Relaxed structures from a DFT study of WF6 adsorbed on bare TiN(111), ending in Ti

They can include metastable forms and reference structures, such as a clean host or a free molecule. Learned potentials proposed many of the starting structures, and made any amorphous part.

A slab (F6N36O12Ti48W, net moment 6 μB), relaxed in r2SCAN+rVV10 with the first 48 atoms held:
103
Lattice="10.3475 0 0 -5.1737 8.9612 0 0 0 29" pbc="T T F"
O 1.725 0 5
O 6.898 0 5
O -0.862 1.494 5
O 4.311 1.494 5
O 1.725 2.987 5
O 6.898 2.987 5
O -0.862 4.481 5
O 4.311 4.481 5
O -3.449 5.974 5
O 1.725 5.974 5
O -0.862 7.468 5
O 4.311 7.468 5
Ti 3.449 0 5.95
Ti 8.623 0 5.95
Ti 0.862 1.494 5.95
Ti 6.036 1.494 5.95
Ti -1.725 2.987 5.95
Ti 3.449 2.987 5.95
Ti 0.862 4.481 5.95
Ti 6.036 4.481 5.95
Ti -1.725 5.974 5.95
Ti 3.449 5.974 5.95
Ti -4.311 7.468 5.95
Ti 0.862 7.468 5.95
N 0 0 7.17
N 5.174 0 7.17
N 2.587 1.494 7.17
N 7.761 1.494 7.17
N 0 2.987 7.17
N 5.174 2.987 7.17
N -2.587 4.481 7.17
N 2.587 4.481 7.17
N 0 5.974 7.17
N 5.174 5.974 7.17
N -2.587 7.468 7.17
N 2.587 7.468 7.17
Ti 1.725 0 8.389
Ti 6.898 0 8.389
Ti -0.862 1.494 8.389
Ti 4.311 1.494 8.389
Ti 1.725 2.987 8.389
Ti 6.898 2.987 8.389
Ti -0.862 4.481 8.389
Ti 4.311 4.481 8.389
Ti -3.449 5.974 8.389
Ti 1.725 5.974 8.389
Ti -0.862 7.468 8.389
Ti 4.311 7.468 8.389
N 3.46 0.002 9.632
N 8.621 0.005 9.631
N 0.867 1.497 9.624
N 6.036 1.492 9.633
N 3.456 2.99 9.623
N 8.611 2.988 9.625
N 0.867 4.481 9.624
N 6.034 4.482 9.626
N -1.721 5.971 9.627
N 3.453 5.98 9.631
N -4.307 7.476 9.624
N 0.866 7.467 9.63
Ti 2.585 1.483 10.85
Ti -0.02 2.985 10.844
Ti 0.007 0.013 10.869
Ti 7.741 1.496 10.874
Ti 5.186 2.978 10.88
Ti 2.584 4.493 10.852
Ti 7.744 4.474 10.871
Ti 0.011 5.965 10.864
Ti 5.187 5.987 10.859
Ti -2.584 7.465 10.854
Ti 2.592 7.469 10.865
Ti 0.016 8.949 10.886
N 1.705 2.988 11.999
N 1.721 0.012 12.064
N 6.894 0.003 12.128
N -0.852 1.5 12.074
N 4.325 1.496 12.102
N 6.891 2.999 12.127
N -0.85 4.473 12.067
N 4.32 4.489 12.051
N -3.446 5.99 12.086
N 1.743 5.959 12.068
N -0.856 7.467 12.095
N 4.317 7.466 12.08
Ti 3.443 0.003 13.215
Ti 8.659 0.009 13.19
Ti 0.904 1.541 13.235
Ti -1.703 2.986 13.177
Ti 0.896 4.459 13.23
Ti 6.004 4.506 13.234
Ti -1.709 5.956 13.174
Ti 3.448 5.978 13.22
Ti 0.887 7.43 13.223
Ti -4.289 7.511 13.191
Ti 6.003 1.535 13.314
Ti 3.476 3.025 13.263
F -0.064 8.806 14.428
F 1.635 2.999 14.519
F 6.204 4.48 15.231
F 6.255 1.947 15.291
W 4.684 3.186 15.453
F 3.691 4.582 16.203
F 3.75 1.81 16.292

A slab (F6N36O12Ti48W, net moment 4.1 μB), relaxed in r2SCAN+rVV10 with the first 48 atoms held:
103
Lattice="10.3475 0 0 -5.1737 8.9612 0 0 0 29" pbc="T T F"
O 1.725 0 5
O 6.898 0 5
O -0.862 1.494 5
O 4.311 1.494 5
O 1.725 2.987 5
O 6.898 2.987 5
O -0.862 4.481 5
O 4.311 4.481 5
O -3.449 5.974 5
O 1.725 5.974 5
O -0.862 7.468 5
O 4.311 7.468 5
Ti 3.449 0 5.95
Ti 8.623 0 5.95
Ti 0.862 1.494 5.95
Ti 6.036 1.494 5.95
Ti -1.725 2.987 5.95
Ti 3.449 2.987 5.95
Ti 0.862 4.481 5.95
Ti 6.036 4.481 5.95
Ti -1.725 5.974 5.95
Ti 3.449 5.974 5.95
Ti -4.311 7.468 5.95
Ti 0.862 7.468 5.95
N 0 0 7.17
N 5.174 0 7.17
N 2.587 1.494 7.17
N 7.761 1.494 7.17
N 0 2.987 7.17
N 5.174 2.987 7.17
N -2.587 4.481 7.17
N 2.587 4.481 7.17
N 0 5.974 7.17
N 5.174 5.974 7.17
N -2.587 7.468 7.17
N 2.587 7.468 7.17
Ti 1.725 0 8.389
Ti 6.898 0 8.389
Ti -0.862 1.494 8.389
Ti 4.311 1.494 8.389
Ti 1.725 2.987 8.389
Ti 6.898 2.987 8.389
Ti -0.862 4.481 8.389
Ti 4.311 4.481 8.389
Ti -3.449 5.974 8.389
Ti 1.725 5.974 8.389
Ti -0.862 7.468 8.389
Ti 4.311 7.468 8.389
N 3.454 0.003 9.621
N 8.624 0.002 9.629
N 0.862 1.5 9.628
N 6.045 1.488 9.627
N -1.719 2.989 9.628
N 3.451 2.99 9.623
N 0.87 4.494 9.623
N 6.036 4.486 9.62
N -1.723 5.978 9.623
N 3.448 5.979 9.629
N 0.867 7.469 9.629
N 6.027 7.473 9.627
Ti 0.016 3.016 10.847
Ti 5.186 2.978 10.849
Ti -2.601 7.474 10.849
Ti 0 0.018 10.859
Ti 2.584 1.494 10.861
Ti 7.776 1.503 10.86
Ti -2.585 4.478 10.861
Ti 2.602 4.479 10.867
Ti -0.009 5.987 10.867
Ti 5.163 5.975 10.87
Ti 2.594 7.481 10.871
Ti 0.006 8.952 10.87
N 1.725 0.007 12.086
N -0.861 1.497 12.118
N 4.308 1.496 12.052
N 1.737 3.01 12.059
N 6.904 2.991 12.086
N -0.849 4.502 12.06
N 4.322 4.465 12.069
N -3.446 5.972 12.051
N 1.73 5.982 12.072
N -0.881 7.469 12.069
N 4.313 7.46 12.111
N 1.718 8.959 12.113
Ti 3.484 0.009 13.176
Ti 0.884 1.531 13.193
Ti 6.037 1.524 13.194
Ti -1.704 3.024 13.193
Ti 3.478 2.974 13.171
Ti 0.851 4.463 13.222
Ti 6.027 4.516 13.176
Ti -1.753 5.993 13.17
Ti -4.287 7.483 13.194
Ti 3.454 5.964 13.289
Ti 0.852 7.465 13.288
Ti 3.344 8.777 13.395
F 0.063 0.064 14.404
F 7.783 1.577 14.405
F 1.56 5.735 14.675
F 3.867 6.003 15.439
W 2.598 7.487 15.411
F 0.688 7.883 15.445
F 3.373 8.779 16.487

A slab (F6N36O12Ti48W, net moment 5.4 μB), relaxed in r2SCAN+rVV10 with the first 48 atoms held:
103
Lattice="10.3475 0 0 -5.1737 8.9612 0 0 0 29" pbc="T T F"
O 1.725 0 5
O 6.898 0 5
O -0.862 1.494 5
O 4.311 1.494 5
O 1.725 2.987 5
O 6.898 2.987 5
O -0.862 4.481 5
O 4.311 4.481 5
O -3.449 5.974 5
O 1.725 5.974 5
O -0.862 7.468 5
O 4.311 7.468 5
Ti 3.449 0 5.95
Ti 8.623 0 5.95
Ti 0.862 1.494 5.95
Ti 6.036 1.494 5.95
Ti -1.725 2.987 5.95
Ti 3.449 2.987 5.95
Ti 0.862 4.481 5.95
Ti 6.036 4.481 5.95
Ti -1.725 5.974 5.95
Ti 3.449 5.974 5.95
Ti -4.311 7.468 5.95
Ti 0.862 7.468 5.95
N 0 0 7.17
N 5.174 0 7.17
N 2.587 1.494 7.17
N 7.761 1.494 7.17
N 0 2.987 7.17
N 5.174 2.987 7.17
N -2.587 4.481 7.17
N 2.587 4.481 7.17
N 0 5.974 7.17
N 5.174 5.974 7.17
N -2.587 7.468 7.17
N 2.587 7.468 7.17
Ti 1.725 0 8.389
Ti 6.898 0 8.389
Ti -0.862 1.494 8.389
Ti 4.311 1.494 8.389
Ti 1.725 2.987 8.389
Ti 6.898 2.987 8.389
Ti -0.862 4.481 8.389
Ti 4.311 4.481 8.389
Ti -3.449 5.974 8.389
Ti 1.725 5.974 8.389
Ti -0.862 7.468 8.389
Ti 4.311 7.468 8.389
N 3.455 0.004 9.625
N 0.862 1.496 9.627
N 6.04 1.496 9.62
N -1.722 2.992 9.62
N 3.447 2.993 9.625
N 0.869 4.481 9.631
N 6.037 4.492 9.614
N -1.715 5.984 9.623
N 3.442 5.971 9.632
N -4.312 7.473 9.622
N 0.871 7.461 9.628
N 3.443 8.957 9.625
Ti 7.772 1.5 10.849
Ti 5.17 3.002 10.85
Ti -2.587 4.492 10.85
Ti 2.578 1.52 10.851
Ti -0.002 2.984 10.861
Ti 2.59 4.453 10.893
Ti 0.016 5.977 10.883
Ti 5.176 5.994 10.852
Ti -2.595 7.473 10.857
Ti 2.574 7.464 10.9
Ti 0.027 8.936 10.851
Ti 5.158 8.956 10.856
N 4.331 1.518 11.997
N 6.908 3.006 12.046
N -0.857 1.5 12.083
N 1.749 3 12.106
N -0.841 4.481 12.057
N 4.3 4.464 12.084
N -3.44 5.969 12.067
N 1.716 5.984 12.117
N -0.848 7.46 12.105
N 4.284 7.467 12.081
N -3.477 8.953 12.084
N 1.716 8.957 12.101
Ti 8.651 0.004 13.195
Ti 3.517 0.072 13.181
Ti 0.873 1.507 13.187
Ti 6.051 1.519 13.166
Ti -1.717 3.042 13.171
Ti 0.862 4.487 13.212
Ti 6.018 4.483 13.158
Ti 3.448 5.949 13.198
Ti -1.734 5.965 13.198
Ti 6.002 7.421 13.199
Ti 3.489 2.896 13.388
Ti 0.821 7.521 13.377
F 0.056 0.014 14.437
F -2.64 7.41 14.356
F 6.268 1.567 15.15
W 4.463 0.721 15.337
F 0.418 8.018 15.444
F 3.846 2.616 15.455
F 3.043 0.041 16.327

A slab (F6N36O12Ti48W), relaxed in rev-vdW-DF2 with the first 48 atoms held:
103
Lattice="10.362 0 0 -5.181 8.9737 0 0 0 29.0406" pbc="T T F"
O 1.727 0 5.007
O 6.908 0 5.007
O -0.863 1.496 5.007
O 4.317 1.496 5.007
O 1.727 2.991 5.007
O 6.908 2.991 5.007
O -0.863 4.487 5.007
O 4.317 4.487 5.007
O -3.454 5.982 5.007
O 1.727 5.982 5.007
O -0.863 7.479 5.007
O 4.317 7.479 5.007
Ti 3.454 0 5.958
Ti 8.635 0 5.958
Ti 0.863 1.496 5.958
Ti 6.045 1.496 5.958
Ti -1.727 2.991 5.958
Ti 3.454 2.991 5.958
Ti 0.863 4.487 5.958
Ti 6.045 4.487 5.958
Ti -1.727 5.982 5.958
Ti 3.454 5.982 5.958
Ti -4.317 7.479 5.958
Ti 0.863 7.479 5.958
N 0 0 7.18
N 5.181 0 7.18
N 2.591 1.496 7.18
N 7.772 1.496 7.18
N 0 2.991 7.18
N 5.181 2.991 7.18
N -2.591 4.487 7.18
N 2.591 4.487 7.18
N 0 5.982 7.18
N 5.181 5.982 7.18
N -2.591 7.479 7.18
N 2.591 7.479 7.18
Ti 1.727 0 8.401
Ti 6.908 0 8.401
Ti -0.863 1.496 8.401
Ti 4.317 1.496 8.401
Ti 1.727 2.991 8.401
Ti 6.908 2.991 8.401
Ti -0.863 4.487 8.401
Ti 4.317 4.487 8.401
Ti -3.454 5.982 8.401
Ti 1.727 5.982 8.401
Ti -0.863 7.479 8.401
Ti 4.317 7.479 8.401
N 3.449 0.004 9.631
N 8.643 0.003 9.637
N 0.86 1.495 9.635
N 6.055 1.514 9.632
N -1.722 3 9.638
N 3.455 2.997 9.639
N 0.852 4.493 9.641
N 6.047 4.488 9.635
N -1.724 5.986 9.639
N 3.457 5.977 9.636
N -4.314 7.475 9.64
N 0.864 7.475 9.636
Ti 5.185 0.028 10.808
Ti 2.591 1.5 10.867
Ti 7.794 1.505 10.872
Ti -0.009 2.988 10.883
Ti 5.175 3.002 10.88
Ti -2.579 4.495 10.871
Ti 2.563 4.484 10.869
Ti 0 5.999 10.889
Ti 5.177 5.982 10.868
Ti -2.588 7.488 10.867
Ti 2.595 7.47 10.859
Ti -5.17 8.96 10.878
N 6.935 0.007 12.021
N 1.718 0.002 12.108
N 4.322 1.508 12.093
N 9.502 1.485 12.113
N 1.711 2.99 12.088
N 6.905 2.975 12.135
N -0.856 4.491 12.122
N 4.287 4.484 12.1
N -3.438 5.995 12.1
N 1.73 5.99 12.122
N -0.838 7.493 12.119
N 4.317 7.481 12.097
Ti 6.032 1.418 13.208
Ti 0.859 1.524 13.174
Ti 3.447 3.006 13.215
Ti 0.869 4.507 13.233
Ti 6.068 4.498 13.247
Ti 3.496 5.993 13.169
Ti 0.922 7.545 13.207
Ti 6.056 7.455 13.25
Ti -1.745 8.958 13.155
Ti 3.445 8.97 13.221
Ti -1.729 3.02 13.252
Ti -1.8 5.841 13.426
F 5.075 2.791 14.473
F 0.1 6.124 14.461
F -2.514 7.647 14.467
F 6.935 0.031 14.569
F 8.005 2.701 15.203
W 7.512 4.628 15.32
F -3.278 6.085 16.413

A slab (F6N36O12Ti48W), relaxed in vdW-DF2 with the first 48 atoms held:
103
Lattice="10.6041 0 0 -5.3021 9.1834 0 0 0 29.7192" pbc="T T F"
O 1.768 0 5.124
O 7.069 0 5.124
O -0.883 1.531 5.124
O 4.418 1.531 5.124
O 1.768 3.061 5.124
O 7.069 3.061 5.124
O -0.883 4.592 5.124
O 4.418 4.592 5.124
O -3.535 6.122 5.124
O 1.768 6.122 5.124
O -0.883 7.653 5.124
O 4.418 7.653 5.124
Ti 3.534 0 6.098
Ti 8.837 0 6.098
Ti 0.883 1.531 6.098
Ti 6.186 1.531 6.098
Ti -1.768 3.061 6.098
Ti 3.534 3.061 6.098
Ti 0.883 4.592 6.098
Ti 6.186 4.592 6.098
Ti -1.768 6.122 6.098
Ti 3.534 6.122 6.098
Ti -4.418 7.653 6.098
Ti 0.883 7.653 6.098
N 0 0 7.348
N 5.302 0 7.348
N 2.651 1.531 7.348
N 7.953 1.531 7.348
N 0 3.061 7.348
N 5.302 3.061 7.348
N -2.651 4.592 7.348
N 2.651 4.592 7.348
N 0 6.122 7.348
N 5.302 6.122 7.348
N -2.651 7.653 7.348
N 2.651 7.653 7.348
Ti 1.768 0 8.597
Ti 7.069 0 8.597
Ti -0.883 1.531 8.597
Ti 4.418 1.531 8.597
Ti 1.768 3.061 8.597
Ti 7.069 3.061 8.597
Ti -0.883 4.592 8.597
Ti 4.418 4.592 8.597
Ti -3.535 6.122 8.597
Ti 1.768 6.122 8.597
Ti -0.883 7.653 8.597
Ti 4.418 7.653 8.597
N 8.845 0.001 9.863
N 0.891 1.518 9.862
N 6.187 1.539 9.863
N -1.766 3.062 9.864
N 3.525 3.067 9.863
N 0.879 4.594 9.863
N 6.179 4.601 9.87
N -1.764 6.125 9.864
N 3.53 6.129 9.865
N 6.186 7.648 9.865
N 0.875 7.656 9.865
N -1.763 9.18 9.864
Ti 5.307 0.022 11.136
Ti 2.668 1.517 11.128
Ti 7.96 1.527 11.134
Ti -0.004 3.028 11.112
Ti 5.272 3.061 11.112
Ti -2.65 4.595 11.109
Ti 2.648 4.615 11.131
Ti 0 6.117 11.143
Ti 5.279 6.136 11.146
Ti -2.656 7.639 11.129
Ti 2.631 7.666 11.1
Ti -5.294 9.172 11.136
N 1.75 3.065 12.312
N 7.08 3.059 12.317
N -0.87 4.562 12.321
N 1.786 0.003 12.391
N 7.065 0.017 12.398
N -0.875 1.535 12.39
N 4.432 1.561 12.425
N 4.402 4.59 12.416
N -3.526 6.114 12.417
N 1.735 6.127 12.379
N -0.874 7.667 12.367
N 4.403 7.652 12.416
Ti 8.852 0.016 13.478
Ti 0.875 1.523 13.545
Ti 6.231 1.611 13.539
Ti 3.425 3.062 13.522
Ti 6.171 4.556 13.519
Ti 3.497 6.152 13.52
Ti 0.921 7.653 13.515
Ti -1.748 9.155 13.528
Ti -1.781 3.101 13.573
Ti 0.851 4.571 13.595
Ti -1.726 6.196 13.635
Ti -4.273 7.638 13.673
F 5.159 6.035 14.775
F 1.763 2.947 14.903
F 7.063 3.11 14.899
F -0.868 4.477 14.908
F 3.578 0.202 15.617
W -2.621 7.549 15.677
F -3.313 6.083 16.673

A slab (F6N36O12Ti48W), relaxed in rev-vdW-DF2 with the first 48 atoms held:
103
Lattice="10.362 0 0 -5.181 8.9737 0 0 0 29.0406" pbc="T T F"
O 1.727 0 5.007
O 6.908 0 5.007
O -0.863 1.496 5.007
O 4.317 1.496 5.007
O 1.727 2.991 5.007
O 6.908 2.991 5.007
O -0.863 4.487 5.007
O 4.317 4.487 5.007
O -3.454 5.982 5.007
O 1.727 5.982 5.007
O -0.863 7.479 5.007
O 4.317 7.479 5.007
Ti 3.454 0 5.958
Ti 8.635 0 5.958
Ti 0.863 1.496 5.958
Ti 6.045 1.496 5.958
Ti -1.727 2.991 5.958
Ti 3.454 2.991 5.958
Ti 0.863 4.487 5.958
Ti 6.045 4.487 5.958
Ti -1.727 5.982 5.958
Ti 3.454 5.982 5.958
Ti -4.317 7.479 5.958
Ti 0.863 7.479 5.958
N 0 0 7.18
N 5.181 0 7.18
N 2.591 1.496 7.18
N 7.772 1.496 7.18
N 0 2.991 7.18
N 5.181 2.991 7.18
N -2.591 4.487 7.18
N 2.591 4.487 7.18
N 0 5.982 7.18
N 5.181 5.982 7.18
N -2.591 7.479 7.18
N 2.591 7.479 7.18
Ti 1.727 0 8.401
Ti 6.908 0 8.401
Ti -0.863 1.496 8.401
Ti 4.317 1.496 8.401
Ti 1.727 2.991 8.401
Ti 6.908 2.991 8.401
Ti -0.863 4.487 8.401
Ti 4.317 4.487 8.401
Ti -3.454 5.982 8.401
Ti 1.727 5.982 8.401
Ti -0.863 7.479 8.401
Ti 4.317 7.479 8.401
N 3.459 0.004 9.638
N 0.863 1.497 9.638
N 6.048 1.497 9.633
N -1.724 2.995 9.63
N 3.45 2.994 9.639
N 0.871 4.486 9.643
N 6.045 4.499 9.625
N -1.716 5.991 9.635
N 3.446 5.979 9.642
N -4.319 7.485 9.636
N 0.871 7.471 9.639
N 3.446 8.969 9.636
Ti 2.578 1.52 10.87
Ti 7.782 1.503 10.861
Ti -0.001 2.983 10.872
Ti 5.18 3.01 10.863
Ti -2.588 4.495 10.854
Ti 2.599 4.459 10.907
Ti 0.018 5.986 10.899
Ti 5.18 6.001 10.862
Ti -2.598 7.478 10.87
Ti 2.571 7.47 10.909
Ti 0.025 8.946 10.865
Ti 5.164 8.97 10.868
N 4.334 1.518 12.018
N -0.864 1.504 12.109
N 1.755 2.999 12.144
N 6.92 3.013 12.075
N -0.846 4.486 12.082
N 4.306 4.47 12.117
N 1.717 5.994 12.146
N 6.911 5.973 12.09
N -0.844 7.469 12.127
N 4.288 7.475 12.102
N -3.482 8.973 12.102
N 1.719 8.965 12.133
Ti 3.514 0.06 13.188
Ti 0.858 1.502 13.197
Ti 6.052 1.521 13.171
Ti -1.719 3.044 13.17
Ti 0.859 4.495 13.212
Ti 6.026 4.489 13.155
Ti -1.748 5.977 13.205
Ti 3.444 5.963 13.195
Ti 6.022 7.454 13.21
Ti 3.496 8.971 13.197
Ti 3.513 2.889 13.406
Ti 0.82 7.535 13.396
F -2.647 7.396 14.411
F 0.047 0.013 14.486
F 6.334 1.562 15.156
W 4.489 0.762 15.351
F 0.418 8.019 15.44
F 3.847 2.669 15.472
F 3.063 0.076 16.351

A slab (F6N36O12Ti48W), relaxed in vdW-DF2 with the first 48 atoms held:
103
Lattice="10.6041 0 0 -5.3021 9.1834 0 0 0 29.7192" pbc="T T F"
O 1.768 0 5.124
O 7.069 0 5.124
O -0.883 1.531 5.124
O 4.418 1.531 5.124
O 1.768 3.061 5.124
O 7.069 3.061 5.124
O -0.883 4.592 5.124
O 4.418 4.592 5.124
O -3.535 6.122 5.124
O 1.768 6.122 5.124
O -0.883 7.653 5.124
O 4.418 7.653 5.124
Ti 3.534 0 6.098
Ti 8.837 0 6.098
Ti 0.883 1.531 6.098
Ti 6.186 1.531 6.098
Ti -1.768 3.061 6.098
Ti 3.534 3.061 6.098
Ti 0.883 4.592 6.098
Ti 6.186 4.592 6.098
Ti -1.768 6.122 6.098
Ti 3.534 6.122 6.098
Ti -4.418 7.653 6.098
Ti 0.883 7.653 6.098
N 0 0 7.348
N 5.302 0 7.348
N 2.651 1.531 7.348
N 7.953 1.531 7.348
N 0 3.061 7.348
N 5.302 3.061 7.348
N -2.651 4.592 7.348
N 2.651 4.592 7.348
N 0 6.122 7.348
N 5.302 6.122 7.348
N -2.651 7.653 7.348
N 2.651 7.653 7.348
Ti 1.768 0 8.597
Ti 7.069 0 8.597
Ti -0.883 1.531 8.597
Ti 4.418 1.531 8.597
Ti 1.768 3.061 8.597
Ti 7.069 3.061 8.597
Ti -0.883 4.592 8.597
Ti 4.418 4.592 8.597
Ti -3.535 6.122 8.597
Ti 1.768 6.122 8.597
Ti -0.883 7.653 8.597
Ti 4.418 7.653 8.597
N -1.768 3.066 9.849
N 6.183 4.603 9.846
N 3.542 0.002 9.862
N 0.886 1.532 9.861
N 6.189 1.53 9.856
N 3.532 3.062 9.859
N 0.891 4.591 9.863
N -1.758 6.133 9.858
N 3.526 6.118 9.863
N 0.89 7.646 9.863
N -4.419 7.661 9.858
N 3.526 9.18 9.858
Ti 10.589 0 11.121
Ti 7.967 1.546 11.105
Ti 2.642 1.559 11.115
Ti -0.013 3.054 11.113
Ti 5.295 3.074 11.117
Ti -2.657 4.604 11.103
Ti 5.301 6.151 11.102
Ti -2.664 7.657 11.123
Ti 0.039 9.146 11.127
Ti 2.661 4.546 11.162
Ti 0.019 6.126 11.152
Ti 2.631 7.642 11.162
N 4.437 1.548 12.299
N -0.883 1.538 12.397
N 1.793 3.07 12.416
N 7.08 3.08 12.359
N -0.866 4.588 12.355
N 4.405 4.577 12.391
N -3.531 6.114 12.372
N 1.759 6.125 12.417
N -0.869 7.643 12.414
N 4.387 7.654 12.385
N -3.562 9.179 12.388
N 1.755 9.175 12.421
Ti 6.154 4.595 13.45
Ti 3.609 0.081 13.513
Ti 0.894 1.555 13.491
Ti 6.192 1.562 13.487
Ti -1.755 3.123 13.472
Ti 0.883 4.602 13.517
Ti -1.778 6.095 13.515
Ti 3.52 6.096 13.497
Ti 6.147 7.599 13.525
Ti 3.555 9.173 13.492
Ti 0.836 7.684 13.748
Ti 3.601 2.947 13.772
F -2.701 7.563 14.708
F 0.04 0.02 14.779
F 6.494 1.553 15.499
W 4.594 0.764 15.724
F 3.927 2.718 15.848
F 0.42 8.164 15.776
F 3.138 0.053 16.73
